Relaxed structures from a DFT study of interstitial Cu at the intrinsic stacking fault on (111) in InAs (F-43m)

They can include metastable forms, forms that only their symmetry keeps from distorting, and reference structures, such as a clean host or a free molecule. Many lattices were held, and may come from another functional. Learned potentials proposed many of the starting structures, and made any amorphous part.

A periodic cell with the fault and a point defect at one site (96 As, 1 Cu and 96 In atoms, charge +1), relaxed in r2SCAN:
193
Lattice="13.0058 -7.5089 0 0 15.0178 0 0 0 28.3332" pbc="T T T"
As 13.004 -7.509 2.636
As 10.834 -3.753 2.641
As 4.333 -0.002 2.637
As 8.669 0 2.636
As 13.002 0.002 2.641
As 2.164 3.755 2.637
As 6.503 3.755 2.637
As 10.839 3.755 2.641
As 4.333 7.509 2.636
As 8.67 7.511 2.641
As 2.166 11.261 2.641
As 6.501 11.261 2.641
In 8.669 -5.006 3.522
In 13.002 -5.007 3.509
In 6.503 -1.252 3.509
In 10.835 -1.25 3.516
In 4.334 2.503 3.501
In 8.671 2.502 3.509
In 13.004 2.503 3.522
In 2.166 6.259 3.51
In 6.501 6.259 3.509
In 10.838 6.259 3.515
In 4.334 10.01 3.516
In 2.164 13.765 3.509
As 8.67 -5.005 6.184
As 12.999 -5.006 6.17
As 6.506 -1.256 6.17
As 10.835 -1.249 6.176
As 4.336 2.504 6.168
As 8.676 2.503 6.17
As 2.164 6.263 6.17
As 6.505 6.264 6.17
As 10.84 6.259 6.176
As 0 10.013 6.184
As 4.335 10.01 6.176
As 2.164 13.762 6.17
In 4.335 -2.501 7.036
In 2.161 1.249 7.027
In 6.511 1.248 7.028
In 0 5.006 7.036
In 4.335 5.015 7.028
In 8.669 5.006 7.036
In 8.673 -2.502 7.059
In 10.84 1.251 7.059
In 13.003 5.007 7.059
In 2.169 8.763 7.059
In 6.502 8.763 7.059
In 10.837 8.759 7.059
As 10.853 -6.244 9.718
As 8.653 -2.496 9.718
As 12.962 -2.476 9.696
As 2.182 1.261 9.704
As 6.491 1.261 9.706
As 10.824 1.265 9.718
Cu 4.337 2.501 9.749
As 4.336 4.99 9.706
As 8.715 5.032 9.696
As 2.165 8.743 9.718
As 6.507 8.743 9.718
As 0.018 12.522 9.718
As 4.335 12.466 9.696
In 10.82 -3.746 10.625
In 12.991 0.014 10.625
In 10.857 3.763 10.624
In 8.686 7.523 10.624
In 2.165 11.245 10.625
In 6.506 11.245 10.625
In 4.336 -0.115 10.672
In 8.696 -0.013 10.662
In 2.067 3.814 10.672
In 6.606 3.814 10.673
In 4.336 7.538 10.661
In 12.982 7.496 10.661
As 10.837 -3.751 13.281
As 0.001 0.001 13.304
As 4.335 -0.011 13.31
As 8.671 0.001 13.305
As 13.003 0 13.281
As 2.158 3.761 13.309
As 6.513 3.761 13.311
As 10.84 3.758 13.281
As 4.336 7.509 13.305
As 8.674 7.509 13.281
As 2.169 11.261 13.281
As 6.501 11.261 13.281
In 10.832 -6.25 14.181
In 8.667 -2.512 14.181
In 12.991 -2.494 14.192
In 2.167 1.252 14.186
In 6.504 1.251 14.185
In 10.845 1.26 14.181
In 4.335 5.008 14.185
In 8.685 5.015 14.193
In 2.158 8.762 14.181
In 6.512 8.763 14.181
In 0.003 12.506 14.181
In 4.335 12.498 14.193
As 10.839 -6.256 16.835
As 8.669 -2.504 16.836
As 13.003 -2.501 16.843
As 2.169 1.252 16.839
As 6.503 1.252 16.838
As 10.838 1.253 16.836
As 4.336 5.005 16.838
As 8.674 5.008 16.843
As 2.167 8.759 16.835
As 6.505 8.76 16.835
As 0.002 12.514 16.835
As 4.335 12.511 16.844
In 6.505 -3.757 17.724
In 10.836 -3.754 17.724
In 0 -0.001 17.719
In 4.336 -0.002 17.722
In 8.672 -0.001 17.719
In 2.167 3.756 17.722
In 6.505 3.756 17.722
In 10.842 3.755 17.724
In -0.001 7.512 17.724
In 4.336 7.51 17.719
In 8.673 7.512 17.724
In 2.166 11.261 17.724
As 10.836 -3.756 20.372
As 0 -0.001 20.369
As 4.334 -0.002 20.371
As 8.669 -0.001 20.369
As 13.004 0 20.372
As 2.166 3.753 20.37
As 6.502 3.753 20.37
As 10.838 3.753 20.372
As 4.334 7.507 20.368
As 8.671 7.509 20.372
As 2.166 11.261 20.372
As 6.502 11.261 20.372
In 13.004 -5.007 21.251
In 6.503 -1.253 21.251
In 10.837 -1.252 21.252
In 4.335 2.502 21.25
In 8.671 2.502 21.251
In 2.167 6.257 21.251
In 6.503 6.257 21.251
In 10.838 6.257 21.252
In -0.001 10.011 21.254
In 4.335 10.01 21.252
In 8.67 10.011 21.255
In 2.167 13.765 21.251
As 13.004 -5.007 23.903
As 6.501 -1.253 23.903
As 10.835 -1.252 23.904
As 4.334 2.502 23.902
As 8.669 2.502 23.903
As 2.166 6.256 23.903
As 6.502 6.256 23.903
As 10.838 6.257 23.904
As -0.001 10.01 23.906
As 4.334 10.009 23.904
As 8.669 10.01 23.906
As 2.167 13.765 23.903
In 10.837 -6.258 24.784
In 8.669 -2.504 24.784
In 13.003 -2.504 24.783
In 2.166 1.25 24.781
In 6.502 1.251 24.781
In 10.837 1.251 24.783
In 4.334 5.005 24.781
In 8.671 5.005 24.783
In 2.167 8.759 24.784
In 6.502 8.759 24.783
In 0 12.514 24.783
In 4.334 12.512 24.783
As 10.837 -6.257 27.438
As 8.668 -2.504 27.438
As 13.003 -2.503 27.438
As 2.167 1.25 27.436
As 6.501 1.251 27.436
As 10.837 1.252 27.438
As 4.334 5.004 27.436
As 8.671 5.005 27.438
As 2.166 8.758 27.438
As 6.502 8.758 27.438
As 0 12.513 27.438
As 4.334 12.512 27.438
In 10.836 -3.755 28.316
In -0.001 -0.001 28.312
In 4.334 -0.002 28.312
In 8.669 0 28.312
In 13.004 0 28.316
In 2.165 3.754 28.312
In 6.503 3.754 28.312
In 10.838 3.754 28.316
In 4.334 7.508 28.312
In 8.671 7.509 28.316
In 2.167 11.261 28.316
In 6.502 11.261 28.316

A periodic cell with the fault and a point defect at one site (96 As, 1 Cu and 96 In atoms, charge +1), relaxed in r2SCAN:
193
Lattice="13.0058 -7.5089 0 0 15.0178 0 0 0 28.3332" pbc="T T T"
In 10.836 -3.755 -0.001
In 13.004 0 -0.001
In 10.838 3.754 -0.001
In 8.67 7.509 -0.001
In 2.166 11.262 -0.002
In 6.502 11.262 -0.001
As 10.836 -3.756 2.65
As -0.001 -0.001 2.647
As 4.333 -0.001 2.647
As 8.668 -0.001 2.647
As 13.004 -0.001 2.65
As 2.166 3.753 2.647
As 6.501 3.753 2.647
As 10.837 3.753 2.65
As 4.333 7.506 2.647
As 8.669 7.508 2.65
As 2.165 11.262 2.649
As 6.501 11.261 2.649
In 13.004 -5.007 3.527
In 6.501 -1.253 3.527
In 10.835 -1.252 3.527
In 4.334 2.502 3.527
In 8.669 2.502 3.527
In 13.004 2.502 3.529
In 2.166 6.256 3.527
In 6.502 6.256 3.527
In 10.838 6.257 3.527
In 4.334 10.009 3.527
In 8.669 10.011 3.529
In 2.167 13.765 3.527
As 13.004 -5.006 6.182
As 6.501 -1.254 6.182
As 10.836 -1.252 6.181
As 4.334 2.502 6.182
As 8.67 2.502 6.182
As 2.165 6.256 6.182
As 6.502 6.256 6.182
As 10.838 6.257 6.182
As -0.001 10.011 6.184
As 4.334 10.01 6.181
As 8.669 10.011 6.184
As 2.167 13.764 6.182
In 10.838 -6.258 7.06
In 8.669 -2.504 7.059
In 13.003 -2.503 7.059
In 2.166 1.25 7.056
In 6.503 1.25 7.056
In 10.837 1.251 7.059
In 4.334 5.006 7.056
In 8.671 5.006 7.059
In 2.167 8.759 7.059
In 6.502 8.759 7.059
In 0 12.514 7.06
In 4.334 12.512 7.059
As 10.838 -6.257 9.716
As 8.669 -2.503 9.716
As 13.001 -2.501 9.716
As 2.166 1.251 9.713
As 6.503 1.251 9.713
As 10.837 1.252 9.716
As 4.334 5.006 9.713
As 8.673 5.008 9.716
As 2.167 8.759 9.716
As 6.502 8.759 9.716
As 0 12.515 9.716
As 4.335 12.51 9.716
In 10.835 -3.755 10.598
In 0 0 10.596
In 4.335 -0.002 10.586
In 8.67 0 10.595
In 13.004 0.002 10.597
In 2.165 3.755 10.586
In 6.504 3.755 10.586
In 10.84 3.754 10.597
In 4.335 7.508 10.595
In 8.671 7.511 10.597
In 2.166 11.261 10.597
In 6.504 11.261 10.597
As 10.831 -3.754 13.265
As 4.334 -0.003 13.254
As 8.672 -0.001 13.265
As 13.002 0.006 13.265
As 2.165 3.756 13.254
As 6.504 3.755 13.253
As 10.843 3.754 13.265
As 4.335 7.512 13.264
As 8.673 7.515 13.265
As 13.002 7.508 13.265
As 2.163 11.258 13.265
As 6.506 11.258 13.265
In 13.002 -2.501 14.124
In 2.166 1.251 14.122
In 6.502 1.251 14.121
In 4.334 5.006 14.121
In 8.671 5.007 14.124
In 4.334 12.511 14.124
In 10.84 -6.255 14.152
In 8.665 -2.501 14.152
In 10.834 1.254 14.151
In 2.166 8.756 14.152
In 6.502 8.756 14.151
In 0.003 12.516 14.151
As 10.855 -6.243 16.819
As 8.652 -2.494 16.819
As 12.956 -2.472 16.793
As 2.188 1.265 16.805
As 6.482 1.266 16.805
As 10.822 1.265 16.819
As 4.336 4.983 16.805
As 8.721 5.037 16.792
As 2.166 8.741 16.819
As 6.505 8.742 16.819
As 0.019 12.524 16.819
As 4.335 12.459 16.793
Cu 4.334 2.503 16.927
In 10.818 -3.746 17.72
In 12.99 0.016 17.72
In 10.859 3.763 17.72
In 8.687 7.525 17.72
In 2.164 11.244 17.72
In 6.508 11.244 17.719
In 4.336 -0.127 17.768
In 8.691 -0.01 17.755
In 2.056 3.822 17.768
In 6.616 3.821 17.768
In 4.336 7.533 17.755
In 12.986 7.499 17.756
As 10.831 -3.749 20.369
As 0.009 0.006 20.394
As 4.335 -0.012 20.399
As 8.66 0.006 20.393
As 12.998 0.004 20.368
As 2.156 3.762 20.399
As 6.513 3.762 20.399
As 10.844 3.76 20.368
As 4.335 7.498 20.393
As 8.677 7.513 20.368
As 2.168 11.256 20.369
As 6.502 11.256 20.368
In 4.335 2.504 21.249
In 8.67 -5.005 21.264
In 12.988 -4.998 21.276
In 6.505 -1.269 21.276
In 10.838 -1.25 21.264
In 8.687 2.511 21.276
In 2.152 6.269 21.276
In 6.518 6.269 21.276
In 10.838 6.258 21.264
In -0.001 10.013 21.264
In 4.335 10.013 21.264
In 2.165 13.749 21.276
As 8.67 -5.005 23.912
As 13.003 -5.004 23.92
As 6.502 -1.254 23.92
As 10.836 -1.25 23.912
As 4.335 2.503 23.899
As 8.673 2.505 23.92
As 2.165 6.259 23.92
As 6.505 6.259 23.92
As 10.84 6.259 23.912
As -0.001 10.012 23.912
As 4.335 10.009 23.912
As 2.167 13.763 23.92
In 8.672 -2.504 24.801
In 13.002 -2.5 24.802
In 2.169 1.252 24.794
In 6.502 1.253 24.794
In 10.841 1.251 24.801
In 4.335 5.005 24.794
In 8.674 5.009 24.802
In 13.004 5.004 24.801
In 2.167 8.763 24.801
In 6.504 8.764 24.801
In 10.835 8.76 24.801
In 4.335 12.511 24.802
As 10.837 -6.258 27.45
As 8.669 -2.504 27.45
As 2.168 1.252 27.444
As 6.5 1.252 27.444
As 10.837 1.251 27.45
As 4.334 5.004 27.444
As 13.004 5.005 27.45
As 2.166 8.76 27.45
As 6.502 8.76 27.45
As 13.003 -2.503 27.451
As 8.67 5.006 27.451
As 4.334 12.513 27.451
In 0 0 28.328
In 4.334 0 28.328
In 8.668 0 28.328
In 2.167 3.754 28.328
In 6.502 3.754 28.328
In 4.334 7.507 28.328

A periodic cell with the fault and a point defect at one site (96 As, 1 Cu and 96 In atoms, charge +1), relaxed in r2SCAN:
193
Lattice="13.0058 -7.5089 0 0 15.0178 0 0 0 28.3332" pbc="T T T"
As 10.837 -3.754 2.643
As -0.001 0 2.644
As 4.335 -0.001 2.644
As 8.67 0 2.644
As 13.004 0 2.644
As 2.166 3.755 2.644
As 6.503 3.755 2.644
As 10.838 3.755 2.643
As 4.335 7.509 2.644
As 8.671 7.509 2.643
As 2.167 11.262 2.643
As 6.502 11.262 2.643
In 8.67 -5.006 3.519
In 13.004 -5.006 3.52
In 6.503 -1.253 3.52
In 10.838 -1.252 3.522
In 4.335 2.503 3.517
In 8.671 2.503 3.52
In 2.167 6.258 3.52
In 6.503 6.258 3.52
In 10.838 6.257 3.522
In 0 10.012 3.519
In 4.335 10.012 3.522
In 2.167 13.765 3.52
As 8.67 -5.006 6.176
As 13.002 -5.006 6.178
As 6.504 -1.255 6.178
As 10.838 -1.252 6.18
As 4.335 2.503 6.174
As 8.673 2.503 6.178
As 2.165 6.26 6.178
As 6.504 6.26 6.178
As 10.838 6.257 6.18
As 0 10.012 6.176
As 4.335 10.012 6.18
As 2.166 13.763 6.178
In 2.166 1.251 7.042
In 6.504 1.25 7.042
In 4.335 5.008 7.043
In 4.335 -2.503 7.053
In 8.672 -2.506 7.055
In 10.841 1.251 7.055
In 0 5.006 7.053
In 8.67 5.006 7.053
In 13.004 5.003 7.055
In 2.166 8.763 7.055
In 6.504 8.763 7.055
In 10.835 8.76 7.055
As 8.673 -2.508 9.713
As 13.001 -2.501 9.714
As 2.165 1.25 9.702
As 6.505 1.25 9.702
As 10.843 1.251 9.714
As 4.335 5.009 9.702
As 8.674 5.008 9.714
As 13.002 5 9.714
As 2.164 8.765 9.714
As 6.505 8.765 9.714
As 10.831 8.76 9.714
As 4.335 12.511 9.714
In 6.504 -3.751 10.6
In 10.84 -3.757 10.6
In 4.335 0 10.568
In 8.673 -0.001 10.573
In 2.167 3.754 10.568
In 6.502 3.755 10.568
In 10.835 3.752 10.6
In 0.003 7.508 10.6
In 4.335 7.512 10.573
In 8.666 7.508 10.6
In 13.003 7.508 10.573
In 2.166 11.267 10.6
As 8.719 -0.029 13.242
As 12.956 7.48 13.242
As 4.334 7.566 13.242
As 10.853 -3.77 13.268
As 6.506 -3.732 13.268
As 4.335 0.026 13.251
As 2.19 3.741 13.251
As 6.478 3.741 13.252
As 10.82 3.739 13.268
As 0.021 7.501 13.268
As 8.648 7.502 13.268
As 2.161 11.285 13.268
Cu 4.334 2.503 13.382
In 8.687 -2.517 14.175
In 12.986 -2.494 14.204
In 2.055 1.187 14.224
In 6.613 1.186 14.224
In 10.858 1.241 14.175
In 8.687 5.016 14.204
In 12.985 4.992 14.175
In 4.333 5.135 14.224
In 2.163 8.783 14.175
In 6.504 8.783 14.175
In 10.816 8.75 14.175
In 4.333 12.494 14.204
As 4.335 -2.501 16.848
As 8.674 -2.503 16.831
As 10.839 1.248 16.831
As 0.001 5.005 16.848
As 8.668 5.005 16.848
As 13.001 5.006 16.831
As 2.169 8.764 16.831
As 6.5 8.764 16.831
As 10.836 8.757 16.831
As 2.154 1.244 16.861
As 6.515 1.244 16.861
As 4.335 5.021 16.861
In 6.511 -3.755 17.724
In 10.833 -3.761 17.724
In 4.335 -0.002 17.729
In 8.687 -0.01 17.742
In 10.842 3.748 17.724
In 2.166 3.755 17.729
In 6.504 3.755 17.729
In 0.003 7.517 17.724
In 4.335 7.529 17.742
In 8.666 7.517 17.724
In 12.988 7.499 17.742
In 2.159 11.263 17.724
As 6.502 -3.754 20.372
As 10.837 -3.755 20.372
As 4.334 0.001 20.376
As 8.674 -0.002 20.385
As 2.167 3.754 20.376
As 6.501 3.754 20.376
As 10.837 3.754 20.372
As 0 7.509 20.372
As 4.334 7.513 20.385
As 8.669 7.509 20.372
As 13.001 7.506 20.385
As 2.166 11.264 20.372
In 8.67 -5.006 21.258
In 13.004 -5.005 21.26
In 6.503 -1.253 21.26
In 10.842 -1.254 21.263
In 4.335 2.503 21.263
In 8.671 2.504 21.26
In 2.166 6.258 21.26
In 6.503 6.258 21.26
In 10.833 6.255 21.263
In -0.001 10.012 21.258
In 4.335 10.018 21.263
In 2.167 13.765 21.26
As 8.67 -5.006 23.908
As 2.167 -1.252 23.909
As 6.502 -1.252 23.909
As 10.839 -1.253 23.911
As 0 2.503 23.909
As 4.335 2.503 23.911
As 8.67 2.503 23.909
As 2.167 6.257 23.909
As 6.503 6.257 23.909
As 10.836 6.256 23.911
As -0.001 10.012 23.908
As 4.335 10.014 23.911
In 10.838 -6.257 24.791
In 4.335 -2.502 24.793
In 8.67 -2.503 24.791
In 2.167 1.251 24.792
In 6.503 1.251 24.792
In 10.838 1.252 24.791
In 0.001 5.006 24.794
In 4.335 5.007 24.792
In 8.67 5.005 24.793
In 2.167 8.76 24.791
In 6.503 8.76 24.791
In 0 12.515 24.791
As 10.838 -6.258 27.443
As 4.335 -2.503 27.445
As 8.67 -2.504 27.443
As 2.167 1.251 27.444
As 6.503 1.251 27.444
As 10.838 1.251 27.443
As 0 5.005 27.445
As 4.335 5.005 27.444
As 8.67 5.005 27.445
As 2.167 8.759 27.443
As 6.503 8.759 27.443
As 0 12.514 27.443
In 6.503 -3.755 28.322
In 10.838 -3.755 28.322
In 0 -0.001 28.323
In 4.335 0 28.323
In 8.671 -0.001 28.323
In 2.167 3.754 28.323
In 6.503 3.754 28.323
In 10.838 3.754 28.322
In 0 7.509 28.322
In 4.335 7.509 28.323
In 8.671 7.509 28.322
In 2.168 11.262 28.322

A periodic cell with the fault and a point defect at one site (96 As, 1 Cu and 96 In atoms, charge +1), relaxed in r2SCAN:
193
Lattice="13.0058 -7.5089 0 0 15.0178 0 0 0 28.3332" pbc="T T T"
In 8.672 -0.001 0
In 2.165 3.755 -0.003
In 6.503 3.755 0
In 10.837 3.754 -0.001
In 4.335 7.512 0
In 8.669 7.51 -0.001
In 13.001 7.507 0
As 13.004 -7.509 2.65
As 6.504 -3.753 2.648
As 10.838 -3.753 2.646
As 4.334 0 2.648
As 2.166 3.755 2.648
As 10.837 3.755 2.65
As 0.001 7.511 2.648
As 8.669 7.509 2.65
As 2.168 11.264 2.644
As 8.672 -0.001 2.65
As 6.502 3.755 2.65
As 4.335 7.511 2.65
In 8.672 -5.005 3.53
In 2.167 -1.252 3.529
In 6.503 -1.251 3.529
In 10.84 -1.251 3.53
In -0.001 2.503 3.53
In 4.334 2.503 3.531
In 8.67 2.503 3.53
In 2.168 6.258 3.529
In 6.502 6.258 3.53
In 10.837 6.258 3.531
In 0.001 10.014 3.529
In 4.336 10.015 3.53
As 8.675 -5.006 6.184
As 2.168 -1.252 6.185
As 6.504 -1.251 6.183
As 10.842 -1.251 6.184
As 0 2.502 6.185
As 4.335 2.503 6.186
As 8.671 2.502 6.184
As 2.168 6.258 6.183
As 6.503 6.257 6.184
As 10.838 6.257 6.185
As 0.002 10.015 6.184
As 4.338 10.014 6.184
In 10.841 -6.259 7.067
In 4.337 -2.501 7.064
In 8.673 -2.502 7.06
In 2.168 1.251 7.065
In 6.504 1.251 7.063
In 10.841 1.253 7.061
In 0.003 5.006 7.064
In 4.336 5.006 7.063
In 8.671 5.006 7.062
In 2.17 8.762 7.06
In 6.506 8.761 7.061
In 0.001 12.518 7.067
As 10.846 -6.26 9.724
As 4.339 -2.502 9.72
As 8.676 -2.501 9.715
As 2.172 1.253 9.724
As 6.508 1.252 9.719
As 10.844 1.255 9.716
As 0.004 5.007 9.72
As 4.339 5.009 9.719
As 8.675 5.008 9.717
As 2.173 8.762 9.714
As 6.51 8.762 9.716
As 0.002 12.521 9.724
In 6.509 -3.753 10.596
In 10.841 -3.755 10.597
In 0.008 0.004 10.617
In 4.341 0.002 10.6
In 8.679 0.002 10.597
In 2.173 3.757 10.6
In 6.508 3.757 10.596
In 10.841 3.757 10.602
In 0.005 7.512 10.596
In 4.341 7.514 10.597
In 8.675 7.509 10.602
In 2.169 11.264 10.597
As 6.511 -3.753 13.262
As 10.837 -3.756 13.262
As 0.012 0.006 13.293
As 4.359 -0.005 13.274
As 8.686 0.001 13.262
As 2.176 3.776 13.274
As 6.512 3.759 13.262
As 10.842 3.761 13.268
As 0.007 7.514 13.261
As 4.345 7.521 13.262
As 8.679 7.508 13.268
As 2.167 11.261 13.263
In 8.673 -2.5 14.148
In 12.996 -2.497 14.137
In 2.197 1.267 14.109
In 6.525 1.258 14.14
In 10.848 1.258 14.148
In 4.353 5.021 14.14
In 2.173 8.76 14.149
In 6.515 8.764 14.148
In 4.336 12.501 14.137
In 10.839 -6.253 14.156
In 8.675 5.008 14.157
In 0.005 12.511 14.156
As 8.669 -2.503 16.814
As 12.954 -2.487 16.805
As 2.157 1.244 16.843
As 6.528 1.256 16.807
As 10.844 1.256 16.812
As 4.353 5.024 16.807
As 8.661 4.999 16.823
As 12.997 4.997 16.819
As 2.167 8.757 16.814
As 6.512 8.761 16.813
As 10.827 8.755 16.82
As 4.324 12.461 16.805
In 4.41 -0.072 17.634
In 2.143 3.854 17.634
In 6.515 -3.762 17.703
In 10.816 -3.771 17.717
In 8.69 -0.005 17.694
In 6.496 3.749 17.712
In 10.828 3.752 17.708
In 0 7.521 17.703
In 4.342 7.527 17.694
In 8.664 7.499 17.709
In 12.974 7.489 17.71
In 2.143 11.251 17.717
Cu 2.884 1.664 19.187
As 8.689 0.019 20.348
As 4.361 7.515 20.348
As 10.823 -3.753 20.366
As 6.491 -3.746 20.356
As 4.311 -0.001 20.361
As 2.154 3.733 20.361
As 6.527 3.768 20.365
As 10.846 3.753 20.362
As 0.001 7.494 20.356
As 8.673 7.516 20.362
As 12.998 7.505 20.365
As 2.161 11.25 20.366
In 12.971 -5.016 21.268
In 6.557 -1.251 21.251
In 10.839 -1.256 21.259
In 4.408 2.544 21.344
In 8.688 2.511 21.264
In 13.003 2.49 21.258
In 2.196 6.303 21.251
In 6.518 6.268 21.264
In 10.828 6.252 21.261
In 4.332 10.015 21.259
In 8.658 10.016 21.258
In 2.142 13.741 21.268
As 12.996 -5.007 23.913
As 10.832 -1.25 23.907
As 6.491 -1.247 23.898
As 8.672 2.505 23.911
As 13.003 2.498 23.907
As 2.165 6.245 23.899
As 6.504 6.258 23.911
As 10.835 6.256 23.91
As 4.332 10.007 23.906
As 8.664 10.013 23.907
As 2.161 13.759 23.913
As 4.325 2.498 23.962
In 8.663 -2.503 24.79
In 12.996 -2.503 24.794
In 2.143 1.238 24.805
In 6.515 1.248 24.807
In 10.838 1.25 24.799
In 4.338 5.019 24.807
In 8.67 5.007 24.801
In 12.997 4.999 24.798
In 2.164 8.755 24.789
In 6.501 8.761 24.799
In 10.827 8.758 24.798
In 4.33 12.508 24.793
As 10.835 -6.257 27.447
As 4.336 -2.504 27.443
As 8.667 -2.501 27.44
As 10.838 1.251 27.448
As -0.001 5.007 27.443
As 8.67 5.006 27.45
As 13.004 5.005 27.447
As 2.167 8.757 27.44
As 6.502 8.761 27.448
As 2.164 1.25 27.452
As 6.503 1.25 27.453
As 4.334 5.008 27.454
In 6.503 -3.754 28.33
In 10.836 -3.753 28.326
In 4.334 -0.002 28.33
In 0 7.51 28.33
In 2.167 11.262 28.325
